Relaxed structures from a DFT study of the reaction AlCH3(g) → AlCH3* (adsorption of a growth species) on clean AlN(0001)-2×2 with Al adatoms

They can include metastable forms and reference structures, such as a clean host or a free molecule. Learned potentials proposed many of the starting structures, and made any amorphous part.

A slab (Al51B3F9H9N48), relaxed in r2SCAN+rVV10 with the first 45 atoms held:
120
Lattice="10.7519 0 0 -5.3759 9.3114 0 0 0 27.5" pbc="T T F"
F 3.006 1.156 6
F 8.248 2.026 6
F -0.502 3.026 6
F -2.37 4.259 6
F 2.872 5.129 6
F 4.874 6.13 6
F 3.006 7.363 6
F -2.504 8.233 6
F -0.502 9.234 6
B 3.584 0 6.457
B -1.792 3.104 6.457
B 3.584 6.208 6.457
H 8.96 0 6.987
H 0.896 1.552 6.987
H 6.272 1.552 6.987
H 3.584 3.104 6.987
H 0.896 4.656 6.987
H 6.272 4.656 6.987
H -1.792 6.208 6.987
H -4.48 7.76 6.987
H 0.896 7.76 6.987
N 3.584 0 7.997
N 8.96 0 7.997
N 0.896 1.552 7.997
N 6.272 1.552 7.997
N -1.792 3.104 7.997
N 3.584 3.104 7.997
N 0.896 4.656 7.997
N 6.272 4.656 7.997
N -1.792 6.208 7.997
N 3.584 6.208 7.997
N -4.48 7.76 7.997
N 0.896 7.76 7.997
Al 1.792 0 8.585
Al 7.168 0 8.585
Al -0.896 1.552 8.585
Al 4.48 1.552 8.585
Al 1.792 3.104 8.585
Al 7.168 3.104 8.585
Al -0.896 4.656 8.585
Al 4.48 4.656 8.585
Al -3.584 6.208 8.585
Al 1.792 6.208 8.585
Al -0.896 7.76 8.585
Al 4.48 7.76 8.585
N 1.782 0.003 10.471
N -0.888 1.546 10.471
N 4.484 1.559 10.471
N 1.79 3.101 10.464
N 7.158 3.107 10.47
N 4.488 4.649 10.47
N -0.892 4.663 10.471
N 1.782 6.211 10.471
N 7.166 6.204 10.464
N -0.888 7.753 10.471
N 4.484 7.766 10.471
N 1.79 9.308 10.464
Al 8.96 0.003 11.089
Al 0.895 1.551 11.108
Al 6.274 1.554 11.089
Al 3.584 3.107 11.089
Al 8.959 3.101 11.069
Al 0.898 4.657 11.089
Al 6.271 4.654 11.108
Al -1.792 6.211 11.089
Al 3.583 6.205 11.069
Al -4.478 7.761 11.089
Al 0.895 7.758 11.109
Al -1.793 9.309 11.069
N 8.955 0.006 12.962
N 0.897 1.553 13.008
N 6.28 1.551 12.962
N 3.579 3.11 12.962
N 8.956 3.098 12.951
N 0.904 4.654 12.962
N 6.273 4.657 13.007
N -1.797 6.214 12.962
N 3.58 6.201 12.951
N -4.472 7.758 12.962
N 0.897 7.761 13.007
N -1.795 9.305 12.952
Al 7.176 0.015 13.599
Al 4.479 1.55 13.559
Al 9.838 1.553 13.593
Al 1.801 3.118 13.599
Al 7.178 3.089 13.593
Al -0.897 4.654 13.559
Al 4.462 4.657 13.594
Al -3.576 6.222 13.599
Al 1.803 6.193 13.594
Al -0.914 7.762 13.594
Al 4.479 7.758 13.559
Al -3.573 9.296 13.593
N 4.479 1.551 15.39
N -0.897 4.655 15.39
N 4.479 7.758 15.39
N 7.175 0.012 15.498
N 9.84 1.552 15.495
N 1.799 3.116 15.499
N 7.176 3.091 15.495
N 4.465 4.656 15.496
N -3.578 6.219 15.499
N 1.799 6.194 15.496
N -0.911 7.76 15.495
N -3.576 9.298 15.495
Al 0.895 1.55 15.944
Al 6.271 4.654 15.946
Al 0.895 7.758 15.947
Al 3.6 0.027 16.163
Al 6.24 1.552 16.162
Al -1.777 3.131 16.161
Al 3.6 3.075 16.161
Al 0.864 4.656 16.162
Al -1.776 6.179 16.161
Al 3.6 6.235 16.163
Al 6.24 7.759 16.161
Al 3.599 9.283 16.161
Al 4.481 1.551 17.981
Al -0.896 4.657 17.981
Al 4.482 7.761 17.981

A slab (Al52B3CF9H12N48), relaxed in r2SCAN+rVV10 with the first 45 atoms held:
125
Lattice="10.7519 0 0 -5.3759 9.3114 0 0 0 27.5" pbc="T T F"
F 3.006 1.156 6
F 8.248 2.026 6
F -0.502 3.026 6
F -2.37 4.259 6
F 2.872 5.129 6
F 4.874 6.13 6
F 3.006 7.363 6
F -2.504 8.233 6
F -0.502 9.234 6
B 3.584 0 6.457
B -1.792 3.104 6.457
B 3.584 6.208 6.457
H 8.96 0 6.987
H 0.896 1.552 6.987
H 6.272 1.552 6.987
H 3.584 3.104 6.987
H 0.896 4.656 6.987
H 6.272 4.656 6.987
H -1.792 6.208 6.987
H -4.48 7.76 6.987
H 0.896 7.76 6.987
N 3.584 0 7.997
N 8.96 0 7.997
N 0.896 1.552 7.997
N 6.272 1.552 7.997
N -1.792 3.104 7.997
N 3.584 3.104 7.997
N 0.896 4.656 7.997
N 6.272 4.656 7.997
N -1.792 6.208 7.997
N 3.584 6.208 7.997
N -4.48 7.76 7.997
N 0.896 7.76 7.997
Al 1.792 0 8.585
Al 7.168 0 8.585
Al -0.896 1.552 8.585
Al 4.48 1.552 8.585
Al 1.792 3.104 8.585
Al 7.168 3.104 8.585
Al -0.896 4.656 8.585
Al 4.48 4.656 8.585
Al -3.584 6.208 8.585
Al 1.792 6.208 8.585
Al -0.896 7.76 8.585
Al 4.48 7.76 8.585
N 1.785 0.003 10.475
N -0.885 1.544 10.47
N 4.479 1.559 10.469
N 1.789 3.101 10.47
N 7.159 3.106 10.467
N 4.482 4.649 10.466
N -0.89 4.666 10.469
N -3.583 6.21 10.459
N 1.781 6.209 10.475
N -0.889 7.754 10.477
N 4.485 7.764 10.471
N 1.79 9.305 10.463
Al 3.584 0 11.078
Al 8.962 0.001 11.084
Al 0.898 1.548 11.111
Al 6.269 1.551 11.078
Al -1.789 3.104 11.058
Al 3.587 3.108 11.095
Al 0.895 4.657 11.097
Al 6.267 4.661 11.092
Al -1.794 6.209 11.095
Al 3.582 6.204 11.075
Al -4.477 7.761 11.094
Al 0.896 7.755 11.111
N 6.271 1.545 12.944
N -1.787 3.102 12.933
N 8.955 0.006 12.955
N 0.901 1.548 13.015
N 3.585 3.11 12.972
N 0.897 4.65 12.979
N 6.265 4.67 12.965
N -1.8 6.209 12.973
N 3.578 6.202 12.957
N -4.472 7.76 12.969
N 0.899 7.754 13.016
N -1.788 9.309 12.97
Al 7.167 3.109 13.538
Al 7.178 0.02 13.582
Al 4.488 1.558 13.574
Al 9.833 1.555 13.576
Al 1.807 3.115 13.599
Al -0.908 4.649 13.574
Al 4.482 4.664 13.612
Al 1.806 6.184 13.603
Al 7.161 6.208 13.618
Al -0.914 7.754 13.593
Al 4.478 7.759 13.564
Al -3.568 9.289 13.603
N 4.504 1.568 15.434
N 7.172 3.098 15.377
N -0.922 4.641 15.433
N 4.473 7.769 15.397
N 7.175 0.014 15.483
N 9.84 1.552 15.478
N 1.802 3.097 15.508
N 4.461 4.672 15.492
N -3.588 6.23 15.497
N 1.78 6.174 15.519
N -0.897 7.748 15.504
N -3.549 9.305 15.52
Al 0.884 1.537 15.914
Al 0.912 7.761 15.913
Al 6.305 1.593 16.095
Al 3.611 3.119 16.145
Al 8.909 3.094 16.097
Al -1.817 6.19 16.146
Al 3.637 0.015 16.168
Al 0.856 4.617 16.171
Al 6.268 4.66 16.172
Al 3.602 6.23 16.165
Al 6.242 7.754 16.164
Al 3.595 9.294 16.173
Al 4.518 1.587 17.994
Al -0.949 4.637 17.995
Al 4.472 7.777 17.984
Al 6.873 3.561 18.331
C 6.968 3.39 20.292
H 7.354 2.419 20.609
H 5.976 3.52 20.736
H 7.614 4.16 20.724

A slab (Al52B3CF9H12N48), relaxed in r2SCAN+rVV10 with the first 45 atoms held:
125
Lattice="10.7519 0 0 -5.3759 9.3114 0 0 0 27.5" pbc="T T F"
F 3.006 1.156 6
F 8.248 2.026 6
F -0.502 3.026 6
F -2.37 4.259 6
F 2.872 5.129 6
F 4.874 6.13 6
F 3.006 7.363 6
F -2.504 8.233 6
F -0.502 9.234 6
B 3.584 0 6.457
B -1.792 3.104 6.457
B 3.584 6.208 6.457
H 8.96 0 6.987
H 0.896 1.552 6.987
H 6.272 1.552 6.987
H 3.584 3.104 6.987
H 0.896 4.656 6.987
H 6.272 4.656 6.987
H -1.792 6.208 6.987
H -4.48 7.76 6.987
H 0.896 7.76 6.987
N 3.584 0 7.997
N 8.96 0 7.997
N 0.896 1.552 7.997
N 6.272 1.552 7.997
N -1.792 3.104 7.997
N 3.584 3.104 7.997
N 0.896 4.656 7.997
N 6.272 4.656 7.997
N -1.792 6.208 7.997
N 3.584 6.208 7.997
N -4.48 7.76 7.997
N 0.896 7.76 7.997
Al 1.792 0 8.585
Al 7.168 0 8.585
Al -0.896 1.552 8.585
Al 4.48 1.552 8.585
Al 1.792 3.104 8.585
Al 7.168 3.104 8.585
Al -0.896 4.656 8.585
Al 4.48 4.656 8.585
Al -3.584 6.208 8.585
Al 1.792 6.208 8.585
Al -0.896 7.76 8.585
Al 4.48 7.76 8.585
N 1.786 0 10.473
N -0.884 1.545 10.468
N 4.48 1.559 10.47
N 1.794 3.104 10.467
N 7.156 3.11 10.467
N -0.89 4.666 10.47
N 4.483 4.651 10.473
N -3.584 6.209 10.466
N 1.784 6.206 10.473
N -0.893 7.752 10.473
N 4.486 7.763 10.469
N 1.788 9.305 10.461
Al 8.962 -0.001 11.078
Al 0.904 1.55 11.1
Al 6.27 1.553 11.078
Al -1.791 3.105 11.059
Al 3.587 3.105 11.098
Al 0.896 4.656 11.098
Al 6.267 4.662 11.1
Al -1.792 6.207 11.098
Al 3.582 6.208 11.079
Al -4.48 7.763 11.098
Al 0.891 7.751 11.1
Al -1.791 9.31 11.079
N 8.956 0.004 12.943
N 6.278 1.55 12.944
N 8.958 3.1 12.933
N 0.915 1.553 12.99
N 3.589 3.107 12.979
N 0.896 4.648 12.979
N 6.263 4.673 12.989
N -1.799 6.204 12.98
N 3.578 6.211 12.969
N 0.888 7.744 12.99
N -4.48 7.765 12.979
N -1.786 9.308 12.969
Al 9.851 1.553 13.55
Al 7.172 3.101 13.549
Al 7.17 0.004 13.556
Al 4.5 1.55 13.59
Al 1.807 3.114 13.605
Al -0.907 4.636 13.59
Al 4.463 4.665 13.6
Al -3.582 6.225 13.606
Al 1.796 6.189 13.601
Al -0.913 7.754 13.6
Al 4.469 7.776 13.59
Al -3.567 9.301 13.6
N -0.87 1.552 15.414
N 4.539 1.551 15.442
N 7.155 3.126 15.414
N -0.927 4.603 15.443
N 4.45 7.809 15.442
N 1.779 9.288 15.42
N 1.82 3.109 15.512
N 4.46 4.678 15.508
N -3.593 6.235 15.512
N 1.783 6.179 15.51
N -0.916 7.738 15.509
N -3.554 9.304 15.509
Al 0.898 1.55 15.935
Al 6.27 4.657 15.938
Al 0.894 7.756 15.935
Al 3.626 0.023 16.172
Al 8.913 0.082 16.159
Al 6.367 1.553 16.156
Al 8.911 3.02 16.153
Al 3.626 3.082 16.171
Al 0.855 4.629 16.173
Al -1.794 6.16 16.172
Al 3.583 6.255 16.173
Al 6.232 7.784 16.172
Al 4.523 1.556 18.016
Al -0.919 4.62 18.015
Al 4.462 7.796 18.016
Al 8.066 1.567 18.282
C 8.066 1.561 20.239
H 7.603 0.651 20.629
H 9.084 1.611 20.634
H 7.512 2.414 20.639

A slab (Al52B3CF9H12N48), relaxed in r2SCAN+rVV10 with the first 45 atoms held:
125
Lattice="10.7519 0 0 -5.3759 9.3114 0 0 0 27.5" pbc="T T F"
F 3.006 1.156 6
F 8.248 2.026 6
F -0.502 3.026 6
F -2.37 4.259 6
F 2.872 5.129 6
F 4.874 6.13 6
F 3.006 7.363 6
F -2.504 8.233 6
F -0.502 9.234 6
B 3.584 0 6.457
B -1.792 3.104 6.457
B 3.584 6.208 6.457
H 8.96 0 6.987
H 0.896 1.552 6.987
H 6.272 1.552 6.987
H 3.584 3.104 6.987
H 0.896 4.656 6.987
H 6.272 4.656 6.987
H -1.792 6.208 6.987
H -4.48 7.76 6.987
H 0.896 7.76 6.987
N 3.584 0 7.997
N 8.96 0 7.997
N 0.896 1.552 7.997
N 6.272 1.552 7.997
N -1.792 3.104 7.997
N 3.584 3.104 7.997
N 0.896 4.656 7.997
N 6.272 4.656 7.997
N -1.792 6.208 7.997
N 3.584 6.208 7.997
N -4.48 7.76 7.997
N 0.896 7.76 7.997
Al 1.792 0 8.585
Al 7.168 0 8.585
Al -0.896 1.552 8.585
Al 4.48 1.552 8.585
Al 1.792 3.104 8.585
Al 7.168 3.104 8.585
Al -0.896 4.656 8.585
Al 4.48 4.656 8.585
Al -3.584 6.208 8.585
Al 1.792 6.208 8.585
Al -0.896 7.76 8.585
Al 4.48 7.76 8.585
N 1.783 0.003 10.477
N -0.89 1.543 10.475
N 4.486 1.555 10.469
N 1.787 3.099 10.463
N 7.161 3.102 10.466
N 4.487 4.649 10.467
N -0.895 4.663 10.471
N -3.583 6.21 10.459
N 1.779 6.213 10.47
N -0.89 7.756 10.475
N 4.486 7.77 10.469
N 1.791 9.308 10.471
Al 3.583 0 11.078
Al 8.961 0 11.097
Al 0.892 1.549 11.111
Al 6.274 1.556 11.095
Al 3.585 3.101 11.078
Al 8.958 3.101 11.075
Al 0.895 4.657 11.083
Al 6.28 4.654 11.091
Al -1.793 6.211 11.094
Al 3.583 6.21 11.058
Al -4.478 7.758 11.095
Al 0.892 7.759 11.111
N 3.579 3.1 12.943
N 3.58 6.212 12.933
N 3.58 0.002 12.97
N 0.89 1.552 13.016
N 6.277 1.556 12.972
N 8.958 3.096 12.958
N 0.904 4.654 12.955
N 6.288 4.657 12.965
N -1.795 6.215 12.968
N -4.475 7.753 12.973
N 0.89 7.762 13.015
N 3.578 9.309 12.98
Al 4.485 4.657 13.537
Al 7.17 0.018 13.599
Al 4.481 1.562 13.574
Al 9.828 1.552 13.603
Al 1.804 3.123 13.582
Al 7.174 3.11 13.613
Al -0.895 4.654 13.564
Al -3.579 6.202 13.618
Al 1.806 6.189 13.576
Al 4.481 7.746 13.574
Al -0.923 7.763 13.603
Al -3.58 9.293 13.593
N 4.481 1.581 15.434
N -0.884 4.655 15.397
N 4.473 4.656 15.376
N 4.481 7.73 15.434
N 7.157 0.006 15.507
N 9.833 1.525 15.52
N 1.8 3.117 15.483
N 7.191 3.096 15.492
N -3.562 6.215 15.496
N 1.801 6.193 15.478
N -0.919 7.787 15.52
N -3.593 9.305 15.504
Al 0.89 1.567 15.912
Al 0.89 7.742 15.914
Al 6.271 1.583 16.145
Al 3.603 3.153 16.096
Al 3.602 6.158 16.096
Al 6.27 7.729 16.146
Al 3.571 0.054 16.169
Al -1.782 3.132 16.165
Al 0.875 4.656 16.174
Al 6.278 4.655 16.172
Al -1.782 6.18 16.164
Al 3.57 9.257 16.169
Al 4.493 1.604 17.994
Al -0.878 4.658 17.984
Al 4.491 7.708 17.996
Al 5.017 4.657 18.328
C 4.82 4.654 20.289
H 3.775 4.614 20.603
H 5.337 3.795 20.728
H 5.267 5.552 20.727

A slab (Al52B3CF9H12N48), relaxed in r2SCAN+rVV10 with the first 45 atoms held:
125
Lattice="10.7519 0 0 -5.3759 9.3114 0 0 0 27.5" pbc="T T F"
F 3.006 1.156 6
F 8.248 2.026 6
F -0.502 3.026 6
F -2.37 4.259 6
F 2.872 5.129 6
F 4.874 6.13 6
F 3.006 7.363 6
F -2.504 8.233 6
F -0.502 9.234 6
B 3.584 0 6.457
B -1.792 3.104 6.457
B 3.584 6.208 6.457
H 8.96 0 6.987
H 0.896 1.552 6.987
H 6.272 1.552 6.987
H 3.584 3.104 6.987
H 0.896 4.656 6.987
H 6.272 4.656 6.987
H -1.792 6.208 6.987
H -4.48 7.76 6.987
H 0.896 7.76 6.987
N 3.584 0 7.997
N 8.96 0 7.997
N 0.896 1.552 7.997
N 6.272 1.552 7.997
N -1.792 3.104 7.997
N 3.584 3.104 7.997
N 0.896 4.656 7.997
N 6.272 4.656 7.997
N -1.792 6.208 7.997
N 3.584 6.208 7.997
N -4.48 7.76 7.997
N 0.896 7.76 7.997
Al 1.792 0 8.585
Al 7.168 0 8.585
Al -0.896 1.552 8.585
Al 4.48 1.552 8.585
Al 1.792 3.104 8.585
Al 7.168 3.104 8.585
Al -0.896 4.656 8.585
Al 4.48 4.656 8.585
Al -3.584 6.208 8.585
Al 1.792 6.208 8.585
Al -0.896 7.76 8.585
Al 4.48 7.76 8.585
N 1.782 0.003 10.477
N -0.885 1.547 10.47
N 4.479 1.559 10.469
N 1.793 3.101 10.468
N 7.158 3.111 10.47
N 4.487 4.649 10.477
N -0.891 4.665 10.471
N 1.785 6.205 10.466
N 7.165 6.207 10.468
N -0.894 7.753 10.466
N 4.486 7.763 10.469
N 1.791 9.309 10.46
Al 8.965 0 11.078
Al 0.898 1.552 11.111
Al 6.269 1.556 11.078
Al -1.792 3.104 11.064
Al 3.586 3.105 11.097
Al 0.899 4.658 11.094
Al 6.272 4.658 11.111
Al -1.792 6.212 11.094
Al 3.58 6.206 11.076
Al -4.48 7.762 11.097
Al 0.891 7.751 11.092
Al -1.791 9.307 11.076
N 8.964 0.002 12.944
N 6.272 1.556 12.944
N 8.957 3.098 12.944
N 0.901 1.558 13.015
N 3.587 3.106 12.98
N 0.905 4.652 12.968
N 6.275 4.663 13.015
N -1.799 6.213 12.968
N 3.577 6.206 12.962
N 0.889 7.747 12.965
N -4.479 7.763 12.98
N -1.79 9.305 12.962
Al 1.789 9.306 13.544
Al 4.488 1.543 13.574
Al 9.833 1.553 13.577
Al 1.807 3.125 13.609
Al 7.18 3.084 13.576
Al -0.898 4.653 13.563
Al 4.462 4.664 13.593
Al -3.572 6.231 13.609
Al 1.787 6.207 13.613
Al -0.894 7.754 13.612
Al 4.468 7.762 13.574
Al -3.567 9.3 13.594
N 7.171 0.004 15.381
N 4.504 1.534 15.433
N -0.902 4.645 15.396
N 4.454 7.772 15.433
N 1.803 0.005 15.504
N 9.839 1.553 15.479
N 1.827 3.108 15.524
N 7.177 3.09 15.478
N 4.479 4.666 15.503
N -3.597 6.239 15.523
N 1.789 6.185 15.493
N -0.914 7.745 15.492
Al 0.884 1.563 15.916
Al 6.288 4.651 15.916
Al 8.909 0.009 16.095
Al 6.305 1.512 16.094
Al 3.559 6.222 16.146
Al -1.765 9.297 16.147
Al -1.781 3.124 16.173
Al 3.638 3.086 16.168
Al 0.867 4.661 16.163
Al -1.773 6.185 16.162
Al 0.892 7.753 16.174
Al 6.231 7.797 16.169
Al 4.521 1.518 17.996
Al -0.902 4.643 17.983
Al 4.426 7.779 17.991
Al 1.495 8.865 18.329
C 1.586 9.047 20.29
H 7.414 0.679 20.6
H 2.169 8.234 20.733
H 0.585 8.996 20.729

A slab (Al52B3CF9H12N48), relaxed in r2SCAN+rVV10 with the first 45 atoms held:
125
Lattice="10.7519 0 0 -5.3759 9.3114 0 0 0 27.5" pbc="T T F"
F 3.006 1.156 6
F 8.248 2.026 6
F -0.502 3.026 6
F -2.37 4.259 6
F 2.872 5.129 6
F 4.874 6.13 6
F 3.006 7.363 6
F -2.504 8.233 6
F -0.502 9.234 6
B 3.584 0 6.457
B -1.792 3.104 6.457
B 3.584 6.208 6.457
H 8.96 0 6.987
H 0.896 1.552 6.987
H 6.272 1.552 6.987
H 3.584 3.104 6.987
H 0.896 4.656 6.987
H 6.272 4.656 6.987
H -1.792 6.208 6.987
H -4.48 7.76 6.987
H 0.896 7.76 6.987
N 3.584 0 7.997
N 8.96 0 7.997
N 0.896 1.552 7.997
N 6.272 1.552 7.997
N -1.792 3.104 7.997
N 3.584 3.104 7.997
N 0.896 4.656 7.997
N 6.272 4.656 7.997
N -1.792 6.208 7.997
N 3.584 6.208 7.997
N -4.48 7.76 7.997
N 0.896 7.76 7.997
Al 1.792 0 8.585
Al 7.168 0 8.585
Al -0.896 1.552 8.585
Al 4.48 1.552 8.585
Al 1.792 3.104 8.585
Al 7.168 3.104 8.585
Al -0.896 4.656 8.585
Al 4.48 4.656 8.585
Al -3.584 6.208 8.585
Al 1.792 6.208 8.585
Al -0.896 7.76 8.585
Al 4.48 7.76 8.585
N 1.785 0.002 10.467
N -0.89 1.545 10.465
N 4.485 1.559 10.472
N 1.792 3.102 10.46
N 7.158 3.105 10.477
N 4.488 4.648 10.472
N -0.894 4.662 10.47
N 1.783 6.212 10.471
N 7.167 6.203 10.464
N -0.888 7.754 10.472
N 4.481 7.767 10.47
N 1.79 9.31 10.47
Al 3.583 0 11.071
Al 8.964 0.006 11.093
Al 0.893 1.55 11.099
Al 6.271 1.553 11.097
Al -1.79 3.098 11.074
Al 3.584 3.105 11.091
Al 0.897 4.657 11.084
Al 6.271 4.655 11.109
Al -1.79 6.211 11.089
Al 3.584 6.205 11.069
Al -4.479 7.762 11.084
Al 0.895 7.758 11.109
N 3.582 -0.001 12.955
N 8.961 0.009 12.967
N 0.893 1.553 12.978
N 6.273 1.551 12.982
N 3.581 3.104 12.966
N 8.963 3.095 12.957
N 0.899 4.655 12.951
N 6.273 4.658 13.011
N -1.794 6.218 12.964
N 3.584 6.197 12.953
N -4.477 7.757 12.95
N 0.897 7.759 13.011
Al 7.186 0.01 13.59
Al -0.891 1.553 13.625
Al 4.467 1.55 13.574
Al 1.786 3.107 13.593
Al 7.188 3.094 13.585
Al -0.894 4.655 13.56
Al 4.459 4.651 13.596
Al -3.574 6.231 13.588
Al 1.804 6.184 13.583
Al -0.916 7.767 13.595
Al 4.481 7.756 13.559
Al -3.589 9.308 13.587
N 4.461 1.551 15.444
N -0.897 4.664 15.395
N 4.479 7.749 15.394
N 7.177 0.005 15.496
N 9.852 1.552 15.516
N 1.793 3.129 15.455
N 7.178 3.098 15.493
N 4.471 4.637 15.512
N -3.57 6.223 15.486
N 1.807 6.191 15.483
N -0.905 7.779 15.512
N -3.583 9.284 15.451
Al 6.283 4.669 15.919
Al 0.907 7.744 15.919
Al 3.546 0.022 16.135
Al 6.271 1.552 16.092
Al 3.547 3.081 16.135
Al 0.875 4.645 16.135
Al 6.251 7.77 16.135
Al 0.911 1.55 16.179
Al -1.76 3.124 16.161
Al -1.775 6.189 16.169
Al 3.6 6.226 16.169
Al 3.616 9.29 16.161
Al 4.685 1.552 18.027
Al -0.885 4.668 17.979
Al 4.491 7.749 17.979
Al 2.115 1.551 18.398
C 1.982 1.502 20.367
H 1.927 0.46 20.696
H 1.051 1.993 20.665
H 2.8 1.979 20.906
